Relaxed structures: P63/m LaBr3(10-10) on R-3m YOF(01-12)

3 cells of LaBr3(10-10) on 4 of YOF(01-12), with [1-210] along [20-2-1]; the film is strained by −2.6% and −4.3% in the plane and +3.8% along its normal. The learned potential PET-MAD placed the film on the substrate, for up to three pairs of terminations. DFT then relaxed up to 6 Å on each side of the interface, with the rest of the substrate held and the rest of the film rigid, and the same atoms of each slab alone.

The interface (54 Br, 48 F, 18 La, 48 O and 48 Y atoms), relaxed in r2SCAN+rVV10:
216
Lattice="3.786 6.6469 0 -11.3581 6.6469 0 0 0 53.76" pbc="T T F"
F -1.893 1.251 6.982
F -9.465 7.898 6.982
F -5.679 7.898 6.982
F -1.893 7.898 6.982
O -7.57 4.604 7.123
O -3.784 4.604 7.123
O 0.002 4.604 7.123
O -7.57 11.251 7.123
Y -3.783 2.542 7.87
Y 0.003 2.542 7.87
Y -5.678 5.513 7.885
Y -1.892 5.513 7.885
Y 1.894 5.513 7.885
Y -7.569 9.189 7.87
Y -3.783 9.189 7.87
Y -5.678 12.16 7.885
F 0 0.275 8.6
F -7.572 6.922 8.6
F -3.786 6.922 8.6
F 0 6.922 8.6
O -5.677 3.366 8.71
O -1.89 3.366 8.71
O 1.896 3.366 8.71
O -5.677 10.013 8.71
O -9.464 5.735 10.139
O -5.678 5.735 10.139
O -1.892 5.735 10.139
O 1.894 5.735 10.139
F -3.783 2.275 10.223
F 0.003 2.275 10.223
F -7.569 8.922 10.223
F -3.783 8.922 10.223
Y -5.679 3.607 10.927
Y -1.893 3.607 10.927
Y 1.893 3.607 10.927
Y -5.679 10.254 10.927
Y -7.572 6.622 11.001
Y -3.786 6.622 11.001
Y 0 6.623 11.001
Y -7.572 13.269 11.001
F -1.892 1.315 11.696
F -9.464 7.962 11.696
F -5.678 7.962 11.696
F -1.892 7.962 11.696
O -7.572 4.492 11.773
O -3.786 4.492 11.773
O 0 4.492 11.773
O -7.572 11.139 11.773
O 0 0.181 13.27
F -5.679 3.334 13.329
F -1.893 3.334 13.329
F 1.893 3.334 13.329
O -7.572 6.828 13.27
O -3.786 6.828 13.27
O 0 6.828 13.27
F -5.679 9.981 13.329
Y -7.572 4.681 14.017
Y -3.786 4.681 14.017
Y 0 4.681 14.017
Y -7.572 11.328 14.017
Y -9.465 7.712 14.119
Y -5.679 7.712 14.119
Y -1.893 7.712 14.119
Y 1.893 7.712 14.119
F -3.786 2.412 14.807
F 0 2.412 14.807
F -7.572 9.059 14.807
F -3.786 9.059 14.807
O -9.465 5.565 14.867
O -5.679 5.566 14.867
O -1.893 5.566 14.867
O 1.893 5.566 14.867
O -1.893 1.259 16.366
F -3.786 4.412 16.426
F 0 4.412 16.426
O -9.465 7.906 16.366
O -5.679 7.906 16.366
O -1.893 7.906 16.366
F -7.572 11.059 16.426
F -3.786 11.059 16.426
Y -9.465 5.76 17.114
Y -5.679 5.76 17.114
Y -1.893 5.76 17.114
Y 1.893 5.76 17.114
Y 0 2.143 17.216
Y -7.572 8.79 17.216
Y -3.786 8.79 17.216
Y 0 8.79 17.216
F -5.679 3.49 17.904
F -1.893 3.49 17.904
F 1.893 3.491 17.904
F -5.679 10.137 17.904
O -7.572 6.644 17.963
O -3.786 6.644 17.963
O 0 6.644 17.963
O -7.572 13.291 17.963
O -3.774 2.331 19.452
O 0.009 2.325 19.459
F -5.685 5.499 19.524
F -1.887 5.494 19.529
F 1.903 5.498 19.525
O -7.578 8.979 19.464
O -3.794 8.982 19.454
F -5.69 12.148 19.527
Y 0.006 0.193 20.232
Y -7.578 6.84 20.236
Y -3.784 6.85 20.213
Y 0.007 6.846 20.221
Y -1.881 3.215 20.286
Y -9.463 9.862 20.31
Y -5.685 9.863 20.3
Y -1.897 9.87 20.284
F -3.789 4.548 20.972
F -7.597 4.568 20.995
F 0.023 4.558 20.99
O -1.881 7.745 21.043
F -7.577 11.218 21.022
O -9.469 7.729 21.104
O -5.682 7.721 21.074
O 1.903 7.726 21.086
O 1.9 3.445 22.535
O -5.71 3.471 22.491
O -1.869 3.467 22.49
O -5.695 10.08 22.509
F -7.577 6.548 22.648
F -3.718 6.549 22.553
F -0.013 6.528 22.615
F -7.569 13.201 22.677
Y -1.891 1.317 23.323
Y -3.785 4.294 23.284
Y -5.68 7.934 23.324
Y -1.908 7.95 23.285
Y -0.001 4.301 23.352
Y -9.474 7.962 23.367
Y -7.567 10.917 23.377
Y -3.805 10.907 23.363
O -0.025 8.859 23.951
O -0.014 2.253 24.123
F -5.542 5.677 24.106
O -7.571 8.849 24.14
O -3.794 8.831 24.061
F -1.916 5.565 24.248
F 1.874 5.585 24.246
F -5.644 12.159 24.177
Br -6.691 4.555 26.631
Br -10.4 6.884 26.619
Br -2.78 2.488 26.674
Br -5.025 7.394 27.925
Br -1.227 5.24 28.018
Br -8.797 9.658 27.978
La -7.97 6.703 28.327
La -0.367 2.296 28.367
La -4.176 4.483 28.393
Br 1.927 6.324 28.759
Br -1.874 8.523 28.76
Br -5.664 10.732 28.759
Br -2.641 2.746 30.4
Br -6.443 4.96 30.37
Br -10.2 7.166 30.372
La -0.349 6.752 30.755
La -4.142 8.97 30.755
La -7.924 11.184 30.751
Br -7.06 8.271 30.938
Br 0.512 3.842 30.965
Br -3.291 6.066 30.96
Br 2.164 6.732 32.496
Br -1.622 8.948 32.496
Br -5.408 11.163 32.496
Br -1.012 5.599 33.696
Br -4.798 7.815 33.696
Br -8.584 10.03 33.696
Br -3.135 1.861 35.234
Br -6.921 4.077 35.234
Br -10.707 6.293 35.234
La 1.515 5.601 35.431
La -2.271 7.817 35.431
La -6.057 10.033 35.431
Br 0.016 2.974 35.898
Br -3.77 5.189 35.898
Br -7.556 7.405 35.898
Br -0.759 6.034 37.459
Br -4.545 8.25 37.459
Br -8.331 10.466 37.459
La -2.258 3.406 37.926
La -6.044 5.621 37.926
La -9.83 7.837 37.926
Br 2.39 7.15 38.123
Br -1.396 9.365 38.123
Br -5.182 11.581 38.123
Br 0.271 3.409 39.662
Br -3.515 5.624 39.662
Br -7.301 7.84 39.662
Br -2.905 2.276 40.862
Br -6.691 4.491 40.862
Br -10.477 6.707 40.862
Br -1.242 5.174 42.389
Br -5.028 7.39 42.389
Br -8.814 9.606 42.389
La -0.379 2.273 42.589
La -4.165 4.489 42.589
La -7.951 6.704 42.589
Br 1.914 6.291 43.014
Br -1.872 8.506 43.014
Br -5.658 10.722 43.014
Br -2.653 2.704 44.601
Br -6.439 4.919 44.601
Br -10.225 7.135 44.601
La -0.342 6.75 45.034
La -4.128 8.965 45.034
La -7.914 11.181 45.034
Br 0.496 3.799 45.309
Br -3.29 6.015 45.309
Br -7.076 8.231 45.309
Br 2.043 6.501 46.837
Br -1.743 8.717 46.837
Br -5.529 10.933 46.837

The strained slab of P63/m LaBr3(10-10) alone (54 Br and 18 La atoms), relaxed in r2SCAN+rVV10:
72
Lattice="3.786 6.6469 0 -11.3581 6.6469 0 0 0 33.6" pbc="T T F"
Br -2.757 2.519 6.647
Br -6.543 4.734 6.646
Br -10.329 6.95 6.646
Br -1.213 5.219 8.169
Br -4.999 7.434 8.169
Br -8.786 9.65 8.169
La -0.376 2.266 8.467
La -4.162 4.481 8.466
La -7.949 6.696 8.466
Br 1.937 6.314 8.867
Br -1.85 8.53 8.867
Br -5.636 10.745 8.867
Br -2.631 2.73 10.485
Br -6.417 4.946 10.485
Br -10.203 7.161 10.485
La -0.34 6.746 10.883
La -4.126 8.962 10.884
La -7.912 11.178 10.884
Br 0.519 3.839 11.094
Br -3.267 6.054 11.094
Br -7.053 8.27 11.093
Br 2.183 6.736 12.622
Br -1.603 8.952 12.622
Br -5.389 11.168 12.622
Br -0.993 5.603 13.822
Br -4.779 7.819 13.822
Br -8.565 10.034 13.822
Br -3.116 1.866 15.36
Br -6.902 4.081 15.36
Br -10.688 6.297 15.36
La 1.535 5.606 15.557
La -2.251 7.821 15.557
La -6.037 10.037 15.557
Br 0.035 2.978 16.024
Br -3.751 5.194 16.024
Br -7.537 7.409 16.024
Br -0.74 6.038 17.586
Br -4.526 8.254 17.586
Br -8.312 10.47 17.586
La -2.239 3.41 18.052
La -6.025 5.625 18.052
La -9.811 7.841 18.052
Br 2.41 7.154 18.25
Br -1.377 9.369 18.25
Br -5.163 11.585 18.25
Br 0.29 3.413 19.789
Br -3.496 5.628 19.789
Br -7.282 7.844 19.789
Br -2.886 2.28 20.989
Br -6.672 4.495 20.989
Br -10.458 6.711 20.989
Br -1.223 5.179 22.515
Br -5.009 7.394 22.515
Br -8.795 9.61 22.515
La -0.36 2.277 22.715
La -4.146 4.493 22.715
La -7.932 6.708 22.715
Br 1.933 6.295 23.141
Br -1.853 8.511 23.141
Br -5.639 10.726 23.141
Br -2.634 2.708 24.727
Br -6.42 4.923 24.727
Br -10.206 7.139 24.727
La -0.323 6.754 25.161
La -4.109 8.97 25.161
La -7.895 11.185 25.161
Br 0.515 3.803 25.435
Br -3.271 6.019 25.435
Br -7.057 8.235 25.435
Br 2.062 6.506 26.964
Br -1.724 8.721 26.964
Br -5.51 10.937 26.964
